Relaxed structures: Pnma IrSi(101) on Fm-3m Au(111)

3 cells of IrSi(101) on 12 of Au(111), with [10-1] along [01-1]; the film is strained by +4.6% and +3.4% in the plane and −3.0% along its normal. The learned potential PET-MAD placed the film on the substrate, for up to three pairs of terminations. DFT then relaxed up to 6 Å on each side of the interface, with the rest of the substrate held and the rest of the film rigid, and the same atoms of each slab alone.

The interface (60 Au, 36 Ir and 36 Si atoms), relaxed in r2SCAN+rVV10:
132
Lattice="-4.361 -7.5535 0 8.722 -5.0357 0 0 0 35.84" pbc="T T F"
Au 4.363 -10.913 6.801
Au 0.001 -8.396 6.801
Au 2.909 -8.396 6.801
Au 5.816 -8.396 6.801
Au -1.452 -5.878 6.801
Au 1.455 -5.878 6.801
Au 4.363 -5.878 6.801
Au 7.27 -5.878 6.801
Au 0.001 -3.36 6.801
Au 2.909 -3.36 6.801
Au 5.816 -3.36 6.801
Au 1.455 -0.842 6.801
Au 2.907 -10.075 9.229
Au -1.453 -7.558 9.229
Au 1.454 -7.558 9.229
Au 4.361 -7.558 9.229
Au -2.907 -5.04 9.229
Au 0 -5.04 9.229
Au 2.907 -5.04 9.229
Au 5.815 -5.04 9.229
Au -1.454 -2.522 9.229
Au 1.454 -2.522 9.229
Au 4.361 -2.522 9.229
Au 0 -0.004 9.229
Au 1.454 -9.232 11.6
Au 4.361 -9.232 11.6
Au -2.907 -6.714 11.6
Au 0 -6.714 11.6
Au 2.907 -6.714 11.6
Au 5.815 -6.714 11.6
Au -1.454 -4.196 11.6
Au 1.454 -4.196 11.6
Au 4.361 -4.196 11.6
Au 7.268 -4.196 11.6
Au 0 -1.679 11.6
Au 2.907 -1.679 11.6
Au -0.034 -8.425 13.943
Au 2.915 -8.4 13.907
Au 5.857 -8.37 13.928
Au -1.464 -5.891 13.944
Au 1.466 -5.826 13.937
Au 1.418 -10.885 13.995
Au 4.321 -10.926 13.969
Au -2.923 -8.371 13.991
Au 7.295 -5.864 14.025
Au 4.363 -5.848 13.965
Au -0.002 -3.326 13.958
Au 2.912 -3.336 14.023
Au 5.781 -10.071 16.243
Au 1.434 -7.557 16.169
Au 4.424 -7.562 16.226
Au -0.064 -4.984 16.269
Au 5.878 -5.011 16.341
Au 2.813 -10.044 16.364
Au -1.412 -7.596 16.371
Au 2.952 -4.986 16.441
Au 1.424 -2.461 16.367
Au 4.41 -12.478 16.518
Au 7.314 -7.435 16.502
Au 4.339 -2.534 16.742
Si 3.744 -6.578 18.295
Si 1.235 -5.144 18.291
Si -2.127 -3.851 18.277
Si 1.946 -9.984 18.741
Si -0.785 -8.415 18.724
Si -3.649 -6.471 18.746
Ir 4.195 -9.05 18.752
Ir -1.106 -6.003 18.792
Ir 5.101 -4.554 18.946
Ir 2.346 -2.974 18.931
Ir -0.579 -1.149 18.897
Ir 1.545 -7.516 18.966
Ir 3.28 -11.246 20.427
Ir -2.53 -7.898 20.439
Si 6.414 -5.881 20.507
Ir -1.808 -3.265 20.493
Si 0.545 -2.495 20.51
Ir 0.343 -9.606 20.57
Ir 4.132 -6.682 20.58
Ir 0.998 -4.867 20.585
Si 3.405 -4.311 20.656
Si 4.468 -9.16 21.13
Si -1.326 -5.813 21.156
Si 1.563 -7.504 21.302
Si 2.081 -10.038 22.113
Si -0.887 -8.32 22.121
Si -3.769 -6.67 22.085
Si 4.573 -5.7 22.708
Si 1.625 -3.993 22.712
Si -1.29 -2.373 22.691
Ir 3.303 -7.977 22.842
Ir 0.293 -6.235 22.848
Ir 6.941 -5.029 22.784
Ir -2.583 -4.592 22.782
Ir 3.96 -3.36 22.823
Ir 1.013 -1.611 22.789
Ir 2.07 -9.975 24.492
Ir -0.837 -8.296 24.492
Ir 5.711 -7.039 24.466
Ir -3.745 -6.618 24.492
Ir 2.804 -5.36 24.466
Ir -0.104 -3.681 24.466
Si 4.394 -9.311 24.608
Si 1.487 -7.633 24.608
Si -1.42 -5.954 24.608
Si 6.906 -4.969 25.194
Si 3.998 -3.291 25.194
Si 1.091 -1.612 25.194
Si 4.466 -5.841 26.129
Si 1.559 -4.162 26.129
Si -1.348 -2.484 26.129
Si 2.593 -9.077 26.745
Ir 4.956 -8.325 26.711
Si -0.315 -7.399 26.745
Ir 2.048 -6.646 26.711
Si -3.222 -5.72 26.745
Ir -0.859 -4.968 26.711
Ir 5.682 -3.728 26.828
Ir 2.775 -2.049 26.828
Ir -0.133 -0.371 26.828
Ir 3.769 -10.399 28.324
Ir 0.861 -8.721 28.324
Ir -2.046 -7.042 28.324
Ir 4.467 -5.834 28.473
Ir 1.559 -4.155 28.473
Ir -1.348 -2.477 28.473
Si 6.882 -5.01 28.557
Si 3.975 -3.331 28.557
Si 1.067 -1.653 28.557
Si 4.978 -8.324 29.035
Si 2.071 -6.645 29.035
Si -0.837 -4.967 29.035

The strained slab of Pnma IrSi(101) alone (36 Ir and 36 Si atoms), relaxed in r2SCAN+rVV10:
72
Lattice="-4.361 -7.5535 0 8.722 -5.0357 0 0 0 24" pbc="T T F"
Si 6.818 -8.282 6.624
Si 4.402 -6.793 6.583
Si 2.662 -5.142 6.917
Si 2.112 -10.01 6.967
Si 4.84 -11.608 7.1
Ir 4.453 -9.109 7.206
Si -0.601 -7.989 7.239
Ir 1.902 -7.576 7.216
Ir -1.752 -5.64 7.168
Ir 5.168 -4.55 7.254
Ir 7.986 -6.183 7.355
Ir 2.582 -2.77 7.437
Ir 0.542 -9.541 8.846
Ir -2.553 -7.869 8.773
Ir 1.174 -4.918 8.806
Si 0.62 -2.511 8.831
Ir 3.211 -11.171 8.859
Ir 3.951 -6.478 8.953
Si 6.327 -5.884 8.986
Ir -1.721 -3.279 8.954
Si 3.582 -4.106 9.065
Si 1.613 -7.434 9.542
Si -1.319 -5.75 9.453
Si 4.536 -9.082 9.566
Si -0.838 -8.309 10.425
Si 2.127 -9.905 10.53
Si -3.752 -6.617 10.45
Si 1.618 -4.022 11.008
Ir 0.321 -6.212 11.123
Si 4.582 -5.613 11.104
Si -1.208 -2.287 11.054
Ir 1.152 -1.648 11.133
Ir 3.277 -7.858 11.209
Ir 6.912 -4.964 11.168
Ir -2.506 -4.592 11.188
Ir 3.942 -3.201 11.192
Ir 5.745 -6.984 12.826
Ir 2.838 -5.305 12.826
Ir -0.07 -3.627 12.826
Ir 2.104 -9.92 12.853
Ir -0.803 -8.242 12.853
Ir -3.71 -6.563 12.853
Si 4.428 -9.257 12.968
Si 1.521 -7.578 12.968
Si -1.386 -5.9 12.968
Si 6.94 -4.915 13.554
Si 4.032 -3.236 13.554
Si 1.125 -1.558 13.554
Si 4.5 -5.786 14.489
Si 1.593 -4.107 14.489
Si -1.314 -2.429 14.489
Si 2.627 -9.022 15.106
Ir 4.99 -8.27 15.072
Si -0.28 -7.344 15.106
Ir 2.083 -6.592 15.072
Si -3.188 -5.665 15.106
Ir -0.825 -4.913 15.072
Ir 5.716 -3.673 15.188
Ir 2.809 -1.994 15.188
Ir -0.099 -0.316 15.188
Ir 3.803 -10.345 16.685
Ir 0.896 -8.666 16.685
Ir -2.012 -6.987 16.685
Ir 4.501 -5.779 16.833
Ir 1.593 -4.1 16.833
Ir -1.314 -2.422 16.833
Si 6.916 -4.955 16.917
Si 4.009 -3.276 16.917
Si 1.102 -1.598 16.917
Si 5.012 -8.269 17.395
Si 2.105 -6.59 17.395
Si -0.803 -4.912 17.395
